Relaxed structures from a DFT study of an adlayer of atomic H on Co/Si-terminated CoSi2(110)

They can include metastable forms and reference structures, such as a clean host or a free molecule. Learned potentials proposed many of the starting structures, and made any amorphous part.

A slab (Co30H9Si60), relaxed in rev-vdW-DF2 with the first 54 atoms held:
99
Lattice="11.3475 0 0 -3.7825 10.6985 0 0 0 22.5" pbc="T T F"
Co 0 0 6
Si 6.935 0.446 6
Si 9.456 1.337 6
Co 5.043 1.783 6
Si 0.63 2.229 6
Si 3.152 3.12 6
Co -1.261 3.566 6
Si 5.674 4.012 6
Si 8.195 4.904 6
Co 3.783 5.349 6
Si -0.63 5.795 6
Si 1.891 6.687 6
Co -2.522 7.132 6
Si 4.413 7.578 6
Si 6.935 8.47 6
Co 2.522 8.915 6
Si -1.891 9.361 6
Si 0.63 10.253 6
Si 1.261 0.446 7.891
Co 8.195 0.892 7.891
Si 3.783 1.337 7.891
Si 6.304 2.229 7.891
Co 1.891 2.675 7.891
Si 8.826 3.12 7.891
Si 0 4.012 7.891
Co 6.935 4.458 7.891
Si 2.522 4.904 7.891
Si 5.043 5.795 7.891
Co 0.63 6.241 7.891
Si 7.565 6.687 7.891
Si -1.261 7.578 7.891
Co 5.674 8.024 7.891
Si 1.261 8.47 7.891
Si 3.782 9.361 7.891
Co -0.63 9.807 7.891
Si 6.304 10.253 7.891
Co 0 0 9.783
Si 6.935 0.446 9.783
Si 9.456 1.337 9.783
Co 5.043 1.783 9.783
Si 0.63 2.229 9.783
Si 3.152 3.12 9.783
Co -1.261 3.566 9.783
Si 5.674 4.012 9.783
Si 8.195 4.904 9.783
Co 3.783 5.349 9.783
Si -0.63 5.795 9.783
Si 1.891 6.687 9.783
Co -2.522 7.132 9.783
Si 4.413 7.578 9.783
Si 6.935 8.47 9.783
Co 2.522 8.915 9.783
Si -1.891 9.361 9.783
Si 0.63 10.253 9.783
Si 0.001 4.061 11.643
Co 0.653 6.287 11.631
Co -0.64 9.775 11.631
Si 1.252 0.445 11.652
Co 8.205 0.885 11.662
Si 3.791 1.308 11.655
Si 6.293 2.222 11.668
Co 1.883 2.68 11.718
Si 8.858 3.118 11.67
Co 6.939 4.465 11.726
Si 2.53 4.903 11.674
Si 5.011 5.782 11.69
Si 7.583 6.681 11.663
Si -1.282 7.564 11.686
Si 1.29 8.49 11.71
Si 3.743 9.376 11.683
Si 6.331 10.258 11.688
Co 5.642 8.023 11.769
Si 6.902 0.471 13.483
Si 9.472 1.405 13.494
Co 5.02 1.771 13.544
Si 0.634 2.206 13.548
Co -1.184 3.601 13.548
Si 5.605 3.96 13.483
Si 8.317 4.923 13.507
Si 4.337 7.552 13.528
Si 6.998 8.522 13.495
Si -1.845 9.37 13.539
Si 0.553 10.271 13.53
Co 0.034 0.008 13.618
Si 3.157 3.118 13.56
Co 3.717 5.38 13.636
Si -0.56 5.813 13.553
Si 1.776 6.66 13.6
Co -2.512 7.158 13.611
Co 2.479 8.966 13.682
H 0.036 3.344 14.635
H 8.033 6.188 14.636
H 1.58 7.983 14.634
H 3.808 8.686 14.631
H 0.792 0.984 14.688
H 2.93 4.386 14.669
H 4.499 6.356 14.705
H -1.742 8.112 14.682
H 6.793 9.713 14.672

A slab (Co30H9Si60), relaxed in rev-vdW-DF2 with the first 54 atoms held:
99
Lattice="11.3475 0 0 -3.7825 10.6985 0 0 0 22.5" pbc="T T F"
Co 0 0 6
Si 6.935 0.446 6
Si 9.456 1.337 6
Co 5.043 1.783 6
Si 0.63 2.229 6
Si 3.152 3.12 6
Co -1.261 3.566 6
Si 5.674 4.012 6
Si 8.195 4.904 6
Co 3.783 5.349 6
Si -0.63 5.795 6
Si 1.891 6.687 6
Co -2.522 7.132 6
Si 4.413 7.578 6
Si 6.935 8.47 6
Co 2.522 8.915 6
Si -1.891 9.361 6
Si 0.63 10.253 6
Si 1.261 0.446 7.891
Co 8.195 0.892 7.891
Si 3.783 1.337 7.891
Si 6.304 2.229 7.891
Co 1.891 2.675 7.891
Si 8.826 3.12 7.891
Si 0 4.012 7.891
Co 6.935 4.458 7.891
Si 2.522 4.904 7.891
Si 5.043 5.795 7.891
Co 0.63 6.241 7.891
Si 7.565 6.687 7.891
Si -1.261 7.578 7.891
Co 5.674 8.024 7.891
Si 1.261 8.47 7.891
Si 3.782 9.361 7.891
Co -0.63 9.807 7.891
Si 6.304 10.253 7.891
Co 0 0 9.783
Si 6.935 0.446 9.783
Si 9.456 1.337 9.783
Co 5.043 1.783 9.783
Si 0.63 2.229 9.783
Si 3.152 3.12 9.783
Co -1.261 3.566 9.783
Si 5.674 4.012 9.783
Si 8.195 4.904 9.783
Co 3.783 5.349 9.783
Si -0.63 5.795 9.783
Si 1.891 6.687 9.783
Co -2.522 7.132 9.783
Si 4.413 7.578 9.783
Si 6.935 8.47 9.783
Co 2.522 8.915 9.783
Si -1.891 9.361 9.783
Si 0.63 10.253 9.783
Co 1.881 2.675 11.616
Co 5.682 8.027 11.635
Si 1.26 8.467 11.63
Si 1.221 0.474 11.687
Co 8.229 0.899 11.723
Si 3.785 1.353 11.68
Si 6.284 2.209 11.681
Si 8.821 3.139 11.662
Si -0.024 3.991 11.699
Co 6.886 4.455 11.718
Si 2.555 4.881 11.673
Si 5.003 5.819 11.679
Co 0.666 6.234 11.7
Si 7.582 6.699 11.693
Si -1.261 7.559 11.663
Si 3.771 9.349 11.681
Co -0.663 9.812 11.74
Si 6.337 10.236 11.678
Si 6.917 0.369 13.507
Si 9.506 1.321 13.54
Si 3.066 3.109 13.539
Si 5.598 4.001 13.527
Si 8.196 4.963 13.485
Si -0.623 5.732 13.496
Si 1.938 6.673 13.528
Si 4.431 7.631 13.541
Si -1.947 9.374 13.543
Si 0.661 10.294 13.506
Co 11.345 0.002 13.617
Co 5.018 1.797 13.619
Si 0.67 2.304 13.579
Co 10.02 3.565 13.599
Co 3.773 5.346 13.617
Co -2.462 7.13 13.599
Si 6.912 8.409 13.553
Co 2.458 8.896 13.557
H 9.227 2.541 14.639
H 1.655 7.931 14.619
H -1.665 8.148 14.636
H 10.119 0.267 14.691
H 4.223 0.801 14.667
H 5.816 2.789 14.668
H 5.005 5.082 14.674
H 2.562 5.641 14.693
H -2.556 10.428 14.693

A slab (Co30H9Si60), relaxed in rev-vdW-DF2 with the first 54 atoms held:
99
Lattice="11.3475 0 0 -3.7825 10.6985 0 0 0 22.5" pbc="T T F"
Co 0 0 6
Si 6.935 0.446 6
Si 9.456 1.337 6
Co 5.043 1.783 6
Si 0.63 2.229 6
Si 3.152 3.12 6
Co -1.261 3.566 6
Si 5.674 4.012 6
Si 8.195 4.904 6
Co 3.783 5.349 6
Si -0.63 5.795 6
Si 1.891 6.687 6
Co -2.522 7.132 6
Si 4.413 7.578 6
Si 6.935 8.47 6
Co 2.522 8.915 6
Si -1.891 9.361 6
Si 0.63 10.253 6
Si 1.261 0.446 7.891
Co 8.195 0.892 7.891
Si 3.783 1.337 7.891
Si 6.304 2.229 7.891
Co 1.891 2.675 7.891
Si 8.826 3.12 7.891
Si 0 4.012 7.891
Co 6.935 4.458 7.891
Si 2.522 4.904 7.891
Si 5.043 5.795 7.891
Co 0.63 6.241 7.891
Si 7.565 6.687 7.891
Si -1.261 7.578 7.891
Co 5.674 8.024 7.891
Si 1.261 8.47 7.891
Si 3.782 9.361 7.891
Co -0.63 9.807 7.891
Si 6.304 10.253 7.891
Co 0 0 9.783
Si 6.935 0.446 9.783
Si 9.456 1.337 9.783
Co 5.043 1.783 9.783
Si 0.63 2.229 9.783
Si 3.152 3.12 9.783
Co -1.261 3.566 9.783
Si 5.674 4.012 9.783
Si 8.195 4.904 9.783
Co 3.783 5.349 9.783
Si -0.63 5.795 9.783
Si 1.891 6.687 9.783
Co -2.522 7.132 9.783
Si 4.413 7.578 9.783
Si 6.935 8.47 9.783
Co 2.522 8.915 9.783
Si -1.891 9.361 9.783
Si 0.63 10.253 9.783
Si 6.308 2.259 11.642
Si 8.829 3.093 11.642
Co 5.67 8.016 11.647
Si 1.246 0.46 11.65
Co 8.195 0.879 11.675
Si 3.816 1.32 11.668
Co 1.904 2.686 11.747
Si -0.04 4.019 11.688
Co 6.947 4.476 11.665
Si 2.556 4.895 11.669
Si 5.03 5.817 11.663
Co 0.644 6.245 11.715
Si 7.587 6.701 11.696
Si -1.285 7.558 11.685
Si 1.285 8.479 11.691
Si 3.766 9.363 11.659
Co -0.653 9.792 11.735
Si 6.329 10.238 11.674
Si 6.966 0.407 13.535
Si 0.498 2.241 13.465
Si 3.283 3.157 13.481
Si 5.734 4.035 13.546
Si -0.674 5.711 13.508
Si 1.962 6.715 13.486
Si 4.472 7.581 13.55
Si -1.943 9.339 13.532
Si 0.675 10.342 13.508
Co 0.02 0.027 13.572
Si 9.441 1.267 13.588
Co 5.142 1.806 13.56
Co 9.96 3.557 13.57
Si 8.141 4.948 13.571
Co 3.831 5.367 13.623
Co 8.793 7.151 13.633
Si 6.861 8.523 13.551
Co 2.569 8.9 13.615
H 9.101 2.622 14.579
H 5.951 2.743 14.627
H -2.502 10.491 14.623
H 3.044 4.377 14.655
H 7.967 6.21 14.689
H 4.604 6.325 14.689
H 1.755 7.896 14.662
H -1.744 8.152 14.687
H 3.359 9.855 14.669

A slab (Co30H9Si60), relaxed in rev-vdW-DF2 with the first 54 atoms held:
99
Lattice="11.3475 0 0 -3.7825 10.6985 0 0 0 22.5" pbc="T T F"
Co 0 0 6
Si 6.935 0.446 6
Si 9.456 1.337 6
Co 5.043 1.783 6
Si 0.63 2.229 6
Si 3.152 3.12 6
Co -1.261 3.566 6
Si 5.674 4.012 6
Si 8.195 4.904 6
Co 3.783 5.349 6
Si -0.63 5.795 6
Si 1.891 6.687 6
Co -2.522 7.132 6
Si 4.413 7.578 6
Si 6.935 8.47 6
Co 2.522 8.915 6
Si -1.891 9.361 6
Si 0.63 10.253 6
Si 1.261 0.446 7.891
Co 8.195 0.892 7.891
Si 3.783 1.337 7.891
Si 6.304 2.229 7.891
Co 1.891 2.675 7.891
Si 8.826 3.12 7.891
Si 0 4.012 7.891
Co 6.935 4.458 7.891
Si 2.522 4.904 7.891
Si 5.043 5.795 7.891
Co 0.63 6.241 7.891
Si 7.565 6.687 7.891
Si -1.261 7.578 7.891
Co 5.674 8.024 7.891
Si 1.261 8.47 7.891
Si 3.782 9.361 7.891
Co -0.63 9.807 7.891
Si 6.304 10.253 7.891
Co 0 0 9.783
Si 6.935 0.446 9.783
Si 9.456 1.337 9.783
Co 5.043 1.783 9.783
Si 0.63 2.229 9.783
Si 3.152 3.12 9.783
Co -1.261 3.566 9.783
Si 5.674 4.012 9.783
Si 8.195 4.904 9.783
Co 3.783 5.349 9.783
Si -0.63 5.795 9.783
Si 1.891 6.687 9.783
Co -2.522 7.132 9.783
Si 4.413 7.578 9.783
Si 6.935 8.47 9.783
Co 2.522 8.915 9.783
Si -1.891 9.361 9.783
Si 0.63 10.253 9.783
Co 1.875 2.661 11.619
Co 6.92 4.469 11.641
Co 5.675 8.009 11.631
Si 1.216 0.451 11.686
Si 3.798 1.356 11.688
Si 6.273 2.242 11.682
Si 8.824 3.138 11.662
Si -0.025 3.998 11.7
Si 2.543 4.872 11.655
Si 5.005 5.795 11.697
Co 0.682 6.246 11.717
Si 7.59 6.701 11.692
Si -1.26 7.569 11.656
Si 1.275 8.483 11.655
Si 3.779 9.332 11.681
Co -0.653 9.819 11.731
Si 6.322 10.228 11.675
Co 8.19 0.892 11.77
Si 6.906 0.423 13.54
Si 9.515 1.322 13.538
Si 3.071 3.092 13.526
Si 5.648 4.06 13.49
Si 8.158 4.956 13.499
Si -0.636 5.731 13.481
Si 1.941 6.737 13.527
Si 0.625 10.262 13.52
Si 0.653 2.287 13.561
Co 10.014 3.566 13.604
Co 3.726 5.299 13.597
Co -2.462 7.128 13.591
Si 4.481 7.544 13.567
Si 6.901 8.392 13.561
Co 2.51 8.942 13.622
Si -1.921 9.373 13.557
Co 7.56 10.683 13.618
Co 5.008 1.832 13.675
H 4.146 0.808 14.635
H 6.354 1.556 14.622
H 9.235 2.54 14.644
H 2.479 5.615 14.634
H -1.659 8.137 14.635
H 10.115 0.256 14.688
H 1.731 7.941 14.676
H 3.297 9.906 14.7
H -2.561 10.421 14.695

A slab (Co30H12Si60), relaxed in rev-vdW-DF2 with the first 54 atoms held:
102
Lattice="11.3475 0 0 -3.7825 10.6985 0 0 0 22.5" pbc="T T F"
Co 0 0 6
Si 6.935 0.446 6
Si 9.456 1.337 6
Co 5.043 1.783 6
Si 0.63 2.229 6
Si 3.152 3.12 6
Co -1.261 3.566 6
Si 5.674 4.012 6
Si 8.195 4.904 6
Co 3.783 5.349 6
Si -0.63 5.795 6
Si 1.891 6.687 6
Co -2.522 7.132 6
Si 4.413 7.578 6
Si 6.935 8.47 6
Co 2.522 8.915 6
Si -1.891 9.361 6
Si 0.63 10.253 6
Si 1.261 0.446 7.891
Co 8.195 0.892 7.891
Si 3.783 1.337 7.891
Si 6.304 2.229 7.891
Co 1.891 2.675 7.891
Si 8.826 3.12 7.891
Si 0 4.012 7.891
Co 6.935 4.458 7.891
Si 2.522 4.904 7.891
Si 5.043 5.795 7.891
Co 0.63 6.241 7.891
Si 7.565 6.687 7.891
Si -1.261 7.578 7.891
Co 5.674 8.024 7.891
Si 1.261 8.47 7.891
Si 3.782 9.361 7.891
Co -0.63 9.807 7.891
Si 6.304 10.253 7.891
Co 0 0 9.783
Si 6.935 0.446 9.783
Si 9.456 1.337 9.783
Co 5.043 1.783 9.783
Si 0.63 2.229 9.783
Si 3.152 3.12 9.783
Co -1.261 3.566 9.783
Si 5.674 4.012 9.783
Si 8.195 4.904 9.783
Co 3.783 5.349 9.783
Si -0.63 5.795 9.783
Si 1.891 6.687 9.783
Co -2.522 7.132 9.783
Si 4.413 7.578 9.783
Si 6.935 8.47 9.783
Co 2.522 8.915 9.783
Si -1.891 9.361 9.783
Si 0.63 10.253 9.783
Co 1.891 2.675 11.647
Co 0.631 6.241 11.648
Co -0.631 9.807 11.647
Si 1.25 0.464 11.661
Si 3.793 1.319 11.661
Si 6.271 2.241 11.663
Si 8.859 3.108 11.663
Si -0.01 4.03 11.661
Si 2.532 4.885 11.661
Si 5.01 5.807 11.663
Si 7.598 6.675 11.663
Si -1.271 7.596 11.66
Si 1.271 8.452 11.661
Si 3.749 9.373 11.663
Si 6.338 10.241 11.663
Co 8.195 0.892 11.771
Co 6.935 4.458 11.771
Co 5.674 8.024 11.771
Si 6.808 0.376 13.456
Si 9.582 1.407 13.457
Si 5.548 3.942 13.456
Si 8.322 4.973 13.456
Si 4.287 7.509 13.456
Si 7.061 8.539 13.457
Co 0.063 0.021 13.618
Co 4.981 1.762 13.617
Si 0.707 2.24 13.562
Si 3.076 3.109 13.563
Co -1.198 3.587 13.617
Co 3.72 5.328 13.618
Si -0.555 5.805 13.559
Si 1.816 6.677 13.56
Co -2.459 7.153 13.618
Co 2.459 8.895 13.618
Si -1.816 9.371 13.56
Si 0.554 10.242 13.561
H 4.207 0.832 14.686
H 0.834 0.953 14.687
H 9.346 2.583 14.652
H 5.784 2.767 14.652
H 2.949 4.397 14.688
H -0.424 4.517 14.685
H 8.087 6.148 14.653
H 4.521 6.334 14.653
H 1.686 7.965 14.686
H -1.687 8.084 14.687
H 6.826 9.715 14.653
H 3.262 9.9 14.652

A slab (Co30H12Si60), relaxed in rev-vdW-DF2 with the first 54 atoms held:
102
Lattice="11.3475 0 0 -3.7825 10.6985 0 0 0 22.5" pbc="T T F"
Co 0 0 6
Si 6.935 0.446 6
Si 9.456 1.337 6
Co 5.043 1.783 6
Si 0.63 2.229 6
Si 3.152 3.12 6
Co -1.261 3.566 6
Si 5.674 4.012 6
Si 8.195 4.904 6
Co 3.783 5.349 6
Si -0.63 5.795 6
Si 1.891 6.687 6
Co -2.522 7.132 6
Si 4.413 7.578 6
Si 6.935 8.47 6
Co 2.522 8.915 6
Si -1.891 9.361 6
Si 0.63 10.253 6
Si 1.261 0.446 7.891
Co 8.195 0.892 7.891
Si 3.783 1.337 7.891
Si 6.304 2.229 7.891
Co 1.891 2.675 7.891
Si 8.826 3.12 7.891
Si 0 4.012 7.891
Co 6.935 4.458 7.891
Si 2.522 4.904 7.891
Si 5.043 5.795 7.891
Co 0.63 6.241 7.891
Si 7.565 6.687 7.891
Si -1.261 7.578 7.891
Co 5.674 8.024 7.891
Si 1.261 8.47 7.891
Si 3.782 9.361 7.891
Co -0.63 9.807 7.891
Si 6.304 10.253 7.891
Co 0 0 9.783
Si 6.935 0.446 9.783
Si 9.456 1.337 9.783
Co 5.043 1.783 9.783
Si 0.63 2.229 9.783
Si 3.152 3.12 9.783
Co -1.261 3.566 9.783
Si 5.674 4.012 9.783
Si 8.195 4.904 9.783
Co 3.783 5.349 9.783
Si -0.63 5.795 9.783
Si 1.891 6.687 9.783
Co -2.522 7.132 9.783
Si 4.413 7.578 9.783
Si 6.935 8.47 9.783
Co 2.522 8.915 9.783
Si -1.891 9.361 9.783
Si 0.63 10.253 9.783
Co 8.212 0.882 11.646
Co 1.874 2.685 11.644
Co 0.647 6.231 11.646
Co 5.657 8.033 11.648
Si 1.243 0.445 11.656
Si 3.792 1.359 11.677
Si 6.293 2.208 11.677
Si 8.844 3.122 11.656
Si -0.021 4.001 11.69
Si 2.542 4.913 11.69
Si 5.025 5.793 11.656
Si 7.576 6.707 11.678
Si -1.271 7.557 11.677
Si 1.28 8.471 11.656
Si 3.762 9.351 11.689
Si 6.325 10.263 11.69
Co 6.934 4.458 11.781
Co -0.63 9.806 11.78
Si 6.979 0.466 13.52
Si 9.438 1.326 13.548
Si 0.651 2.239 13.549
Si 3.106 3.098 13.522
Si 5.593 3.989 13.521
Si 8.275 4.926 13.52
Si -0.586 5.814 13.52
Si 1.873 6.675 13.547
Si 4.429 7.588 13.548
Si 6.892 8.449 13.52
Si -1.971 9.338 13.52
Si 0.712 10.276 13.52
Co 11.338 0.006 13.617
Co 5.043 1.783 13.625
Co -1.251 3.558 13.617
Co 3.772 5.355 13.617
Co -2.52 7.132 13.625
Co 2.532 8.908 13.617
H 10.13 0.258 14.681
H 4.294 0.783 14.686
H 5.798 2.784 14.685
H -0.042 3.308 14.68
H 8.882 3.843 14.67
H 4.984 5.071 14.671
H 2.564 5.607 14.68
H 8.073 6.131 14.685
H -1.767 8.132 14.685
H 3.74 8.656 14.682
H 1.318 9.193 14.672
H -2.579 10.419 14.672

A slab (Co30H12Si60), relaxed in rev-vdW-DF2 with the first 54 atoms held:
102
Lattice="11.3475 0 0 -3.7825 10.6985 0 0 0 22.5" pbc="T T F"
Co 0 0 6
Si 6.935 0.446 6
Si 9.456 1.337 6
Co 5.043 1.783 6
Si 0.63 2.229 6
Si 3.152 3.12 6
Co -1.261 3.566 6
Si 5.674 4.012 6
Si 8.195 4.904 6
Co 3.783 5.349 6
Si -0.63 5.795 6
Si 1.891 6.687 6
Co -2.522 7.132 6
Si 4.413 7.578 6
Si 6.935 8.47 6
Co 2.522 8.915 6
Si -1.891 9.361 6
Si 0.63 10.253 6
Si 1.261 0.446 7.891
Co 8.195 0.892 7.891
Si 3.783 1.337 7.891
Si 6.304 2.229 7.891
Co 1.891 2.675 7.891
Si 8.826 3.12 7.891
Si 0 4.012 7.891
Co 6.935 4.458 7.891
Si 2.522 4.904 7.891
Si 5.043 5.795 7.891
Co 0.63 6.241 7.891
Si 7.565 6.687 7.891
Si -1.261 7.578 7.891
Co 5.674 8.024 7.891
Si 1.261 8.47 7.891
Si 3.782 9.361 7.891
Co -0.63 9.807 7.891
Si 6.304 10.253 7.891
Co 0 0 9.783
Si 6.935 0.446 9.783
Si 9.456 1.337 9.783
Co 5.043 1.783 9.783
Si 0.63 2.229 9.783
Si 3.152 3.12 9.783
Co -1.261 3.566 9.783
Si 5.674 4.012 9.783
Si 8.195 4.904 9.783
Co 3.783 5.349 9.783
Si -0.63 5.795 9.783
Si 1.891 6.687 9.783
Co -2.522 7.132 9.783
Si 4.413 7.578 9.783
Si 6.935 8.47 9.783
Co 2.522 8.915 9.783
Si -1.891 9.361 9.783
Si 0.63 10.253 9.783
Co 1.891 2.694 11.624
Co 0.631 6.238 11.649
Si 1.245 0.471 11.663
Si 3.787 1.333 11.662
Si 6.274 2.238 11.665
Si 8.858 3.111 11.663
Si -0.014 4.02 11.683
Si 2.533 4.891 11.663
Si 5.007 5.807 11.662
Si 7.597 6.679 11.665
Si -1.271 7.587 11.653
Si 1.267 8.454 11.654
Si 3.752 9.372 11.659
Co -0.65 9.815 11.686
Si 6.342 10.243 11.664
Co 8.206 0.892 11.775
Co 6.933 4.46 11.775
Co 5.672 8.021 11.752
Si 6.825 0.38 13.461
Si 9.599 1.412 13.474
Si 5.54 3.938 13.451
Si 8.309 4.992 13.464
Si 4.303 7.509 13.461
Si 7.027 8.517 13.455
Si 0.588 10.247 13.54
Co 0.047 0.03 13.621
Co 4.986 1.76 13.623
Si 0.714 2.236 13.562
Si 3.056 3.092 13.572
Co -1.224 3.613 13.614
Co 3.72 5.323 13.617
Si -0.562 5.824 13.564
Si 1.822 6.678 13.555
Co -2.472 7.176 13.632
Co 2.471 8.893 13.611
Si -1.822 9.368 13.575
H 9.32 2.602 14.641
H 4.533 6.326 14.647
H 6.713 9.738 14.591
H 3.27 9.893 14.65
H -2.441 10.524 14.628
H 4.23 0.804 14.691
H 5.783 2.771 14.654
H 2.946 4.401 14.686
H -0.452 4.545 14.692
H 8.074 6.169 14.662
H 1.692 7.972 14.68
H -1.718 8.112 14.717

A slab (Co30H12Si60), relaxed in rev-vdW-DF2 with the first 54 atoms held:
102
Lattice="11.3475 0 0 -3.7825 10.6985 0 0 0 22.5" pbc="T T F"
Co 0 0 6
Si 6.935 0.446 6
Si 9.456 1.337 6
Co 5.043 1.783 6
Si 0.63 2.229 6
Si 3.152 3.12 6
Co -1.261 3.566 6
Si 5.674 4.012 6
Si 8.195 4.904 6
Co 3.783 5.349 6
Si -0.63 5.795 6
Si 1.891 6.687 6
Co -2.522 7.132 6
Si 4.413 7.578 6
Si 6.935 8.47 6
Co 2.522 8.915 6
Si -1.891 9.361 6
Si 0.63 10.253 6
Si 1.261 0.446 7.891
Co 8.195 0.892 7.891
Si 3.783 1.337 7.891
Si 6.304 2.229 7.891
Co 1.891 2.675 7.891
Si 8.826 3.12 7.891
Si 0 4.012 7.891
Co 6.935 4.458 7.891
Si 2.522 4.904 7.891
Si 5.043 5.795 7.891
Co 0.63 6.241 7.891
Si 7.565 6.687 7.891
Si -1.261 7.578 7.891
Co 5.674 8.024 7.891
Si 1.261 8.47 7.891
Si 3.782 9.361 7.891
Co -0.63 9.807 7.891
Si 6.304 10.253 7.891
Co 0 0 9.783
Si 6.935 0.446 9.783
Si 9.456 1.337 9.783
Co 5.043 1.783 9.783
Si 0.63 2.229 9.783
Si 3.152 3.12 9.783
Co -1.261 3.566 9.783
Si 5.674 4.012 9.783
Si 8.195 4.904 9.783
Co 3.783 5.349 9.783
Si -0.63 5.795 9.783
Si 1.891 6.687 9.783
Co -2.522 7.132 9.783
Si 4.413 7.578 9.783
Si 6.935 8.47 9.783
Co 2.522 8.915 9.783
Si -1.891 9.361 9.783
Si 0.63 10.253 9.783
Co 8.198 0.888 11.592
Si 5.039 5.804 11.646
Si 7.565 6.692 11.643
Si 1.228 0.435 11.669
Si 3.807 1.349 11.671
Si 6.301 2.206 11.672
Si 8.839 3.104 11.674
Si -0.027 3.999 11.654
Co 6.931 4.45 11.733
Si 2.541 4.917 11.672
Co 0.633 6.245 11.733
Si -1.287 7.569 11.673
Co 5.673 8.057 11.662
Si 1.287 8.487 11.652
Si 3.77 9.374 11.688
Si 6.312 10.273 11.686
Co 1.86 2.666 11.752
Co -0.61 9.814 11.777
Si 3.231 3.143 13.436
Si -2.014 9.315 13.442
Si 0.508 2.2 13.511
Si 8.188 4.885 13.54
Si -0.702 5.783 13.468
Si 1.997 6.707 13.467
Si 4.462 7.606 13.548
Si 0.762 10.297 13.507
Co 11.294 0.004 13.621
Si 7.039 0.484 13.554
Si 9.345 1.327 13.553
Co 5.077 1.802 13.626
Co 10.05 3.583 13.625
Si 5.673 4.009 13.553
Co 3.824 5.363 13.614
Co 8.766 7.136 13.618
Si 6.884 8.462 13.581
Co 2.564 8.922 13.615
H 7.904 6.163 14.615
H -1.252 6.936 14.584
H 4.319 0.795 14.678
H 0.725 0.998 14.673
H 5.851 2.777 14.693
H -0.057 3.291 14.665
H 8.855 3.856 14.709
H 5.03 5.104 14.676
H 2.578 5.644 14.654
H 3.759 8.668 14.689
H 1.33 9.203 14.66
H 6.716 9.755 14.68

A slab (Co30H15Si60), relaxed in rev-vdW-DF2 with the first 54 atoms held:
105
Lattice="11.3475 0 0 -3.7825 10.6985 0 0 0 22.5" pbc="T T F"
Co 0 0 6
Si 6.935 0.446 6
Si 9.456 1.337 6
Co 5.043 1.783 6
Si 0.63 2.229 6
Si 3.152 3.12 6
Co -1.261 3.566 6
Si 5.674 4.012 6
Si 8.195 4.904 6
Co 3.783 5.349 6
Si -0.63 5.795 6
Si 1.891 6.687 6
Co -2.522 7.132 6
Si 4.413 7.578 6
Si 6.935 8.47 6
Co 2.522 8.915 6
Si -1.891 9.361 6
Si 0.63 10.253 6
Si 1.261 0.446 7.891
Co 8.195 0.892 7.891
Si 3.783 1.337 7.891
Si 6.304 2.229 7.891
Co 1.891 2.675 7.891
Si 8.826 3.12 7.891
Si 0 4.012 7.891
Co 6.935 4.458 7.891
Si 2.522 4.904 7.891
Si 5.043 5.795 7.891
Co 0.63 6.241 7.891
Si 7.565 6.687 7.891
Si -1.261 7.578 7.891
Co 5.674 8.024 7.891
Si 1.261 8.47 7.891
Si 3.782 9.361 7.891
Co -0.63 9.807 7.891
Si 6.304 10.253 7.891
Co 0 0 9.783
Si 6.935 0.446 9.783
Si 9.456 1.337 9.783
Co 5.043 1.783 9.783
Si 0.63 2.229 9.783
Si 3.152 3.12 9.783
Co -1.261 3.566 9.783
Si 5.674 4.012 9.783
Si 8.195 4.904 9.783
Co 3.783 5.349 9.783
Si -0.63 5.795 9.783
Si 1.891 6.687 9.783
Co -2.522 7.132 9.783
Si 4.413 7.578 9.783
Si 6.935 8.47 9.783
Co 2.522 8.915 9.783
Si -1.891 9.361 9.783
Si 0.63 10.253 9.783
Si 1.247 0.451 11.648
Si 3.773 1.314 11.633
Si 8.827 3.114 11.631
Si 2.527 4.898 11.636
Si 7.553 6.68 11.628
Si 1.266 8.472 11.626
Co 8.171 0.883 11.706
Si 6.275 2.222 11.7
Co 1.866 2.686 11.737
Si -0.027 4.029 11.669
Si 5.03 5.774 11.689
Co 0.622 6.246 11.693
Si -1.289 7.568 11.68
Co 5.638 8.034 11.729
Si 3.736 9.38 11.672
Co -0.632 9.784 11.697
Si 6.317 10.244 11.658
Co 6.942 4.44 11.766
Si 9.537 1.354 13.375
Si 1.931 6.739 13.393
Si 0.598 2.219 13.535
Si 3.185 3.212 13.478
Si 8.32 4.936 13.459
Si -0.636 5.796 13.548
Si 4.362 7.584 13.523
Si 6.964 8.516 13.479
Si -1.904 9.322 13.502
Si 0.662 10.289 13.509
Co 0.015 0.003 13.612
Si 6.877 0.449 13.589
Co 4.953 1.813 13.561
Co 10.07 3.523 13.575
Si 5.658 4.003 13.636
Co 3.709 5.397 13.596
Co 8.77 7.138 13.571
Co 2.461 8.915 13.587
H 1.559 7.978 14.546
H 4.143 0.862 14.601
H -0.033 3.29 14.65
H 8.872 3.837 14.64
H 2.924 4.42 14.649
H 8.039 6.151 14.631
H -1.751 8.09 14.64
H 3.761 8.725 14.605
H 0.802 0.981 14.664
H 5.722 2.473 14.711
H 4.494 6.38 14.666
H 6.789 9.731 14.666
H 7.611 0.681 14.903
H 6.211 4.534 14.945
H 0.01 5.998 14.911
